Relaxed surfaces of Sn3SbTe2 (Immm)

Miller indices refer to the conventional cell with roughly a = 4.4 Å, b = 6.2 Å, c = 13.2 Å. A slab's termination, or an adsorbate's site, needn't be the most stable one. Unless it was free, the lattice is the bulk crystal's, which may come from another functional.

A (001) slab (2 Sb, 6 Sn and 4 Te atoms), relaxed in r2SCAN+rVV10:
12
Lattice="4.4088 0 0 0 6.1899 0 0 0 25.3849" pbc="T T F"
Te 2.204 0 6.93
Sn 2.204 3.095 7.485
Sn 0 0 8.962
Sb 0 3.095 9.418
Te 2.204 0 11.508
Sn 2.204 3.095 11.739
Sn 0 0 13.646
Te 0 3.095 13.877
Sb 2.204 0 15.967
Sn 2.204 3.095 16.423
Sn 0 0 17.9
Te 0 3.095 18.454

A (105) slab (5 Sb, 15 Sn and 10 Te atoms), relaxed in r2SCAN+rVV10:
30
Lattice="6.1899 0 0 -3.095 12.875 0 0 0 24.926" pbc="T T F"
Te 0 7.57 7.05
Sn 3.096 7.78 7.476
Sb 3.097 10.712 7.628
Sn 0 10.432 8.006
Te 3.09 0.878 8.62
Sn 0.003 0.73 8.865
Te 0 3.811 9.382
Sn 3.092 3.79 9.592
Sn 0.001 6.831 9.902
Sb 3.093 6.875 10.248
Sn 3.097 9.907 10.475
Te -0.006 9.873 10.882
Sn 3.094 0.122 11.588
Te 0.001 0.017 11.705
Sn 0 3.104 12.463
Sb 3.095 3.104 12.463
Te -0.001 6.191 13.221
Sn 3.096 6.086 13.338
Te 3.1 9.21 14.044
Sn -0.002 9.176 14.451
Sb 0.002 12.208 14.678
Sn 3.094 12.252 15.024
Sn 3.098 2.418 15.334
Te 0 2.396 15.544
Sn -0.003 5.478 16.061
Te 3.1 5.33 16.306
Sn 3.095 8.651 16.92
Sb -0.003 8.371 17.298
Sn -0.001 11.303 17.45
Te 3.095 11.513 17.876

A (103) slab (5 Sb, 15 Sn and 10 Te atoms), relaxed in r2SCAN+rVV10:
30
Lattice="6.1899 0 0 -3.095 9.3816 0 0 0 26.9585" pbc="T T F"
Sb 0 3.091 6.962
Te 0 9.316 7.144
Te 3.095 6.245 7.157
Sn 0 0.107 7.433
Sn 3.095 3.231 7.359
Sn 0 6.275 7.386
Sn 0 3.048 9.935
Sn 3.095 0.038 10.299
Te 3.095 3.151 10.293
Te 0 6.227 10.338
Sb 0 0.026 10.357
Sn 3.095 6.375 10.375
Sn 0 0.03 13.364
Te 3.095 0.081 13.467
Te 0 3.201 13.492
Sn 0 6.332 13.479
Sb 3.095 6.332 13.479
Sn 3.095 3.252 13.594
Sb 3.095 3.256 16.602
Sn 3.095 6.288 16.584
Te 0 6.437 16.62
Te 0 0.131 16.665
Sn 0 3.244 16.659
Sn 3.095 0.233 17.024
Sn 3.095 3.175 19.525
Sn 0 0.051 19.6
Sn 0 6.388 19.573
Te 0 3.347 19.815
Te 3.095 6.418 19.801
Sb 3.095 0.191 19.997

A (010) slab (5 Sb, 15 Sn and 10 Te atoms), relaxed in r2SCAN+rVV10:
30
Lattice="4.4088 0 0 0 13.3085 0 0 0 26.6599" pbc="T T F"
Te 2.204 2.231 7.013
Te 2.204 11.077 7.013
Sb 2.204 6.654 7.122
Sn 0 0 7.299
Sn 0 4.526 7.284
Sn 0 8.782 7.284
Sn 2.204 2.102 10.093
Sn 2.204 6.654 10.141
Sn 2.204 11.206 10.093
Sb 0 0 10.224
Te 0 4.411 10.22
Te 0 8.897 10.22
Sn 0 0 13.33
Te 2.204 2.23 13.33
Sn 0 4.533 13.33
Sb 2.204 6.654 13.33
Sn 0 8.775 13.33
Te 2.204 11.079 13.33
Sb 0 0 16.436
Te 0 4.411 16.44
Te 0 8.897 16.44
Sn 2.204 6.654 16.519
Sn 2.204 2.102 16.566
Sn 2.204 11.206 16.566
Sn 0 0 19.361
Sn 0 4.526 19.376
Sn 0 8.782 19.376
Sb 2.204 6.654 19.538
Te 2.204 2.231 19.647
Te 2.204 11.077 19.647
